Relaxed point defects in MgZn4Te5 (P3m1)

Each is one defect in a periodic cell, named by the atoms that it adds and removes. Nearby atoms may have rearranged, and its site needn't be the most stable one. Unless it was free, the lattice is the bulk crystal's, which may come from another functional.

Sb in place of one Te atom (Mg8SbTe39Zn32, charge +1), relaxed in r2SCAN+rVV10:
80
Lattice="8.6608 0 0 4.3304 7.5005 0 0 0 35.871" pbc="T T T"
Mg 4.314 0.047 0.004
Mg 8.645 0.049 0.005
Mg 6.48 3.798 0.004
Mg 10.809 3.799 0.004
Te 2.188 3.71 2.786
Te 6.52 3.71 2.787
Te 4.355 7.461 2.787
Te 8.685 7.459 2.787
Zn 4.364 2.439 3.668
Zn 8.695 2.439 3.675
Zn 6.529 6.19 3.675
Zn 10.861 6.189 3.672
Te 4.328 2.532 6.301
Te 8.663 2.532 6.306
Te 6.5 6.282 6.306
Te 10.83 6.284 6.304
Mg 4.339 0.031 7.372
Mg 8.668 0.028 7.377
Mg 6.498 3.776 7.369
Mg 10.831 3.782 7.374
Te 2.209 3.718 10.172
Te 6.536 3.705 10.168
Te 4.382 7.462 10.174
Te 8.718 7.472 10.172
Zn 8.717 2.445 11.043
Zn 6.568 6.187 11.028
Zn 4.379 2.447 11.058
Zn 10.891 6.194 11.06
Te 4.331 2.547 13.704
Te 8.674 2.517 13.684
Te 6.543 6.266 13.674
Te 10.861 6.296 13.709
Zn 0.072 0.044 14.611
Zn 4.352 0.064 14.552
Zn 6.507 3.79 14.553
Zn 10.803 3.815 14.565
Te 6.499 3.683 17.202
Te 10.798 3.719 17.214
Te 8.681 7.476 17.203
Sb 12.973 7.487 17.181
Zn 8.733 2.363 18.14
Zn 4.328 2.456 18.094
Zn 6.582 6.117 18.121
Zn 10.982 6.135 18.162
Te 4.275 2.549 20.729
Te 6.42 6.301 20.724
Te 8.607 2.566 20.762
Te 10.75 6.274 20.768
Zn 4.252 0.083 21.623
Zn 8.558 0.089 21.638
Zn 6.418 3.82 21.626
Zn 10.765 3.804 21.649
Te 6.472 3.734 24.256
Te 10.81 3.727 24.273
Te 8.635 7.483 24.253
Te 12.971 7.482 24.262
Zn 4.331 2.456 25.142
Zn 8.657 2.46 25.135
Zn 6.491 6.207 25.143
Zn 10.822 6.206 25.134
Te 4.295 2.533 27.774
Te 8.624 2.537 27.768
Te 6.46 6.285 27.774
Te 10.788 6.286 27.767
Zn 4.285 0.054 28.649
Zn 8.614 0.057 28.641
Zn 6.451 3.804 28.647
Zn 10.781 3.806 28.641
Te 2.165 3.73 31.281
Te 6.496 3.73 31.285
Te 4.33 7.48 31.28
Te 8.661 7.48 31.286
Zn 4.341 2.461 32.16
Zn 8.673 2.459 32.158
Zn 6.506 6.21 32.159
Zn 10.838 6.21 32.159
Te 4.311 2.55 34.792
Te 8.642 2.55 34.79
Te 6.476 6.3 34.791
Te 10.808 6.301 34.791

Sb in place of one Te atom (Mg18SbTe89Zn72, charge -1), relaxed in r2SCAN+rVV10:
180
Lattice="12.9912 0 0 6.4956 11.2507 0 0 0 35.871" pbc="T T T"
Te 2.163 3.735 2.766
Te 6.493 3.735 2.763
Te 10.824 3.735 2.766
Te 4.328 7.485 2.765
Te 8.659 7.485 2.766
Te 12.989 7.485 2.764
Te 6.493 11.235 2.767
Te 10.824 11.235 2.766
Te 15.154 11.236 2.765
Zn 4.325 2.482 3.66
Zn 8.654 2.482 3.66
Zn 12.985 2.481 3.663
Zn 6.489 6.231 3.66
Zn 10.82 6.232 3.661
Zn 15.15 6.232 3.661
Zn 8.655 9.982 3.663
Zn 12.985 9.981 3.66
Zn 17.315 9.982 3.663
Te 4.338 2.518 6.286
Te 8.664 2.518 6.286
Te 12.996 2.516 6.288
Te 6.502 6.263 6.286
Te 10.832 6.267 6.287
Te 15.161 6.267 6.286
Te 8.666 10.017 6.288
Te 12.996 10.014 6.285
Te 17.327 10.016 6.288
Mg 4.336 0.018 7.376
Mg 8.663 0.017 7.375
Mg 12.995 0.016 7.383
Mg 6.5 3.766 7.388
Mg 10.828 3.766 7.376
Mg 15.163 3.766 7.376
Mg 8.664 7.515 7.377
Mg 12.995 7.516 7.382
Mg 17.327 7.514 7.377
Te 15.15 11.24 10.15
Te 2.168 3.74 10.151
Te 6.493 3.738 10.168
Te 10.818 3.739 10.152
Te 4.327 7.483 10.152
Te 8.657 7.484 10.152
Te 12.988 7.487 10.158
Te 6.492 11.237 10.155
Te 10.827 11.241 10.151
Zn 4.323 2.483 11.067
Zn 8.655 2.482 11.068
Zn 12.984 2.493 11.053
Zn 6.489 6.237 11.068
Zn 10.817 6.233 11.066
Zn 15.15 6.234 11.064
Zn 8.661 9.981 11.058
Zn 12.984 9.986 11.061
Zn 17.307 9.98 11.057
Te 4.333 2.507 13.691
Te 8.666 2.502 13.692
Te 12.995 2.503 13.668
Te 6.497 6.266 13.691
Te 10.819 6.253 13.69
Te 15.161 6.254 13.689
Te 8.659 10.015 13.671
Te 12.992 10.008 13.685
Te 17.329 10.012 13.672
Zn 4.326 0 14.57
Zn 12.998 0.015 14.647
Zn 6.504 3.765 14.565
Zn 10.847 3.751 14.575
Zn 15.148 3.753 14.57
Zn 8.668 7.532 14.575
Zn 12.993 7.507 14.562
Zn 17.323 7.53 14.571
Zn 15.172 11.246 14.572
Te 6.496 3.747 17.202
Te 10.837 3.732 17.207
Te 15.147 3.738 17.203
Te 8.666 7.505 17.205
Te 12.983 7.488 17.199
Te 17.307 7.495 17.203
Sb 6.487 11.238 17.196
Te 10.821 11.23 17.201
Te 15.158 11.226 17.202
Zn 12.99 2.39 18.044
Zn 4.321 2.481 18.043
Zn 8.663 2.476 18.044
Zn 10.802 6.22 18.049
Zn 6.49 6.258 18.046
Zn 8.573 10.039 18.034
Zn 17.399 10.03 18.035
Zn 15.158 6.224 18.052
Zn 12.984 10.002 18.053
Te 4.335 2.499 20.706
Te 8.667 2.497 20.706
Te 12.996 2.503 20.72
Te 10.826 6.248 20.712
Te 15.163 6.246 20.714
Te 6.499 6.253 20.707
Te 8.672 9.996 20.713
Te 12.993 10.001 20.714
Te 17.322 9.996 20.714
Zn 2.168 3.746 21.583
Zn 10.839 3.748 21.581
Zn 6.505 3.751 21.567
Zn 4.339 7.509 21.581
Zn 8.67 7.51 21.579
Zn 12.998 7.499 21.574
Zn 6.506 11.248 21.56
Zn 10.827 11.248 21.583
Zn 15.17 11.246 21.581
Te 2.162 3.739 24.237
Te 6.492 3.739 24.228
Te 10.823 3.739 24.237
Te 4.327 7.489 24.236
Te 8.658 7.489 24.236
Te 12.989 7.489 24.232
Te 6.491 11.239 24.229
Te 10.824 11.242 24.238
Te 15.152 11.242 24.237
Zn 4.325 2.487 25.099
Zn 8.653 2.488 25.099
Zn 12.985 2.479 25.097
Zn 6.49 6.234 25.097
Zn 10.819 6.235 25.099
Zn 15.15 6.235 25.1
Zn 8.651 9.988 25.097
Zn 12.985 9.986 25.1
Zn 17.317 9.988 25.097
Te 4.332 2.502 27.749
Te 8.658 2.501 27.749
Te 12.993 2.5 27.749
Te 6.495 6.249 27.747
Te 10.827 6.25 27.75
Te 8.663 10.001 27.75
Te 17.322 10.001 27.749
Te 15.155 6.252 27.75
Te 12.991 9.999 27.751
Zn 0.005 0 28.614
Zn 4.335 0.002 28.616
Zn 8.666 0 28.615
Zn 10.831 3.749 28.615
Zn 2.17 3.751 28.616
Zn 6.499 3.751 28.621
Zn 4.335 7.501 28.615
Zn 8.665 7.501 28.615
Zn 12.995 7.5 28.62
Te 2.162 3.734 31.262
Te 6.494 3.735 31.267
Te 10.824 3.734 31.261
Te 4.328 7.485 31.261
Te 8.658 7.485 31.261
Te 12.989 7.485 31.266
Te 6.493 11.235 31.26
Te 10.823 11.235 31.262
Te 15.154 11.235 31.262
Zn 4.324 2.481 32.133
Zn 8.656 2.481 32.133
Zn 12.985 2.481 32.132
Zn 6.489 6.234 32.133
Zn 10.819 6.232 32.132
Zn 15.151 6.231 32.133
Zn 8.654 9.983 32.132
Zn 12.985 9.983 32.133
Zn 17.316 9.983 32.132
Te 4.338 2.516 34.772
Te 8.669 2.516 34.772
Te 12.999 2.516 34.772
Te 6.503 6.268 34.772
Te 10.833 6.267 34.772
Te 15.165 6.266 34.772
Te 8.668 10.018 34.772
Te 12.999 10.017 34.772
Te 17.329 10.017 34.772
Mg 6.503 3.767 35.85
Mg 4.337 0.016 35.852
Mg 8.668 0.016 35.851
Mg 12.998 0.017 35.852
Mg 10.833 3.767 35.852
Mg 15.163 3.767 35.852
Mg 8.668 7.518 35.852
Mg 12.998 7.517 35.85
Mg 17.328 7.517 35.852

Sb in place of one Te atom (Mg18SbTe89Zn72, atomic moments summing to 0.6 μB), relaxed in r2SCAN+rVV10:
180
Lattice="12.9912 0 0 6.4956 11.2507 0 0 0 35.871" pbc="T T T"
Mg 0.012 0.016 -0.001
Mg 4.342 0.016 -0.001
Mg 8.673 0.016 -0.001
Mg 2.176 3.767 -0.001
Mg 6.507 3.767 -0.002
Mg 10.838 3.766 -0.001
Mg 4.342 7.518 -0.001
Mg 8.673 7.517 -0.001
Mg 13.003 7.517 -0.002
Te 2.168 3.731 2.78
Te 6.498 3.73 2.778
Te 10.829 3.731 2.78
Te 4.334 7.481 2.78
Te 8.664 7.481 2.78
Te 12.994 7.481 2.778
Te 6.499 11.231 2.781
Te 10.829 11.231 2.779
Te 15.159 11.232 2.779
Zn 4.329 2.478 3.665
Zn 8.658 2.478 3.665
Zn 12.989 2.478 3.667
Zn 6.493 6.227 3.665
Zn 10.824 6.228 3.665
Zn 15.154 6.229 3.666
Zn 8.659 9.978 3.667
Zn 12.989 9.978 3.666
Zn 17.319 9.978 3.667
Te 4.345 2.51 6.297
Te 8.672 2.509 6.297
Te 13.005 2.51 6.298
Te 6.508 6.258 6.296
Te 10.841 6.261 6.297
Te 15.169 6.262 6.298
Te 8.675 10.011 6.298
Te 13.006 10.01 6.297
Te 17.335 10.011 6.298
Mg 0.012 0.01 7.378
Mg 4.345 0.01 7.375
Mg 8.673 0.01 7.378
Mg 2.179 3.761 7.373
Mg 6.508 3.759 7.379
Mg 10.836 3.761 7.372
Mg 4.344 7.51 7.376
Mg 8.672 7.509 7.372
Mg 13.004 7.511 7.38
Te 2.181 3.732 10.162
Te 6.506 3.727 10.168
Te 10.832 3.731 10.16
Te 4.343 7.475 10.165
Te 8.67 7.472 10.158
Te 13.003 7.481 10.168
Te 6.508 11.23 10.164
Te 10.842 11.23 10.162
Te 15.165 11.231 10.165
Zn 12.996 2.486 11.046
Zn 8.673 9.969 11.046
Zn 4.335 2.475 11.061
Zn 8.668 2.476 11.062
Zn 6.502 6.224 11.061
Zn 10.833 6.227 11.057
Zn 15.164 6.227 11.061
Zn 12.998 9.978 11.067
Zn 17.326 9.974 11.051
Te 4.354 2.494 13.7
Te 8.698 2.496 13.701
Te 13.022 2.493 13.673
Te 6.531 6.246 13.701
Te 10.859 6.246 13.695
Te 15.19 6.244 13.701
Te 8.688 9.997 13.674
Te 13.025 10.004 13.708
Te 17.361 9.997 13.681
Zn 0.041 0.005 14.635
Zn 2.184 3.741 14.579
Zn 6.529 3.742 14.569
Zn 10.878 3.747 14.574
Zn 4.37 7.509 14.564
Zn 8.702 7.512 14.571
Zn 13.026 7.499 14.568
Zn 10.846 11.242 14.578
Zn 15.21 11.245 14.572
Te 2.159 3.708 17.222
Te 6.504 3.693 17.214
Te 10.84 3.732 17.217
Te 8.694 7.435 17.213
Te 4.364 7.464 17.213
Te 13.019 7.473 17.213
Sb 6.523 11.226 17.197
Te 10.815 11.201 17.221
Te 15.198 11.212 17.217
Zn 12.947 2.39 18.094
Zn 4.32 2.453 18.087
Zn 8.682 2.462 18.091
Zn 6.519 6.188 18.09
Zn 10.846 6.207 18.104
Zn 15.166 6.205 18.101
Zn 8.572 9.922 18.097
Zn 17.367 9.948 18.134
Zn 12.995 9.962 18.099
Te 4.337 2.49 20.732
Te 8.681 2.494 20.736
Te 13.003 2.501 20.746
Te 6.519 6.232 20.735
Te 10.841 6.24 20.745
Te 15.176 6.242 20.739
Te 8.69 9.979 20.748
Te 13.016 9.995 20.735
Te 17.348 9.984 20.758
Zn 0.046 0.006 21.623
Zn 8.689 0.004 21.621
Zn 2.18 3.742 21.624
Zn 6.511 3.735 21.616
Zn 10.853 3.745 21.632
Zn 4.364 7.482 21.628
Zn 8.681 7.496 21.629
Zn 13.01 7.496 21.617
Zn 10.85 11.248 21.619
Te 2.174 3.721 24.264
Te 6.504 3.717 24.258
Te 10.831 3.722 24.27
Te 4.342 7.466 24.265
Te 8.668 7.467 24.267
Te 13 7.471 24.258
Te 6.505 11.221 24.265
Te 10.835 11.221 24.259
Te 15.165 11.221 24.26
Zn 4.335 2.468 25.142
Zn 8.663 2.467 25.144
Zn 12.994 2.468 25.14
Zn 6.501 6.213 25.145
Zn 10.83 6.219 25.144
Zn 15.159 6.218 25.143
Zn 8.664 9.967 25.139
Zn 12.994 9.968 25.139
Zn 17.327 9.967 25.139
Te 4.345 2.492 27.782
Te 8.675 2.491 27.784
Te 13.007 2.492 27.781
Te 6.51 6.24 27.784
Te 10.842 6.243 27.784
Te 15.171 6.244 27.782
Te 8.677 9.993 27.779
Te 13.007 9.992 27.779
Te 17.337 9.993 27.779
Zn 2.183 3.745 28.659
Zn 6.513 3.743 28.662
Zn 10.845 3.744 28.658
Zn 4.349 7.496 28.659
Zn 8.679 7.495 28.659
Zn 13.009 7.496 28.661
Zn 6.516 11.245 28.656
Zn 10.845 11.245 28.658
Zn 15.175 11.244 28.658
Te 2.168 3.729 31.296
Te 6.499 3.729 31.3
Te 10.829 3.728 31.296
Te 4.333 7.479 31.296
Te 8.664 7.479 31.296
Te 12.994 7.479 31.298
Te 6.499 11.229 31.295
Te 10.829 11.229 31.296
Te 15.16 11.229 31.295
Zn 4.328 2.475 32.167
Zn 8.66 2.475 32.167
Zn 12.99 2.476 32.166
Zn 6.494 6.227 32.167
Zn 10.824 6.226 32.167
Zn 15.155 6.226 32.167
Zn 8.659 9.977 32.167
Zn 12.99 9.977 32.167
Zn 17.321 9.977 32.166
Te 4.343 2.517 34.798
Te 8.674 2.517 34.798
Te 13.004 2.517 34.797
Te 6.509 6.268 34.798
Te 10.84 6.267 34.798
Te 15.17 6.267 34.798
Te 8.675 10.017 34.798
Te 13.005 10.018 34.798
Te 17.335 10.018 34.797
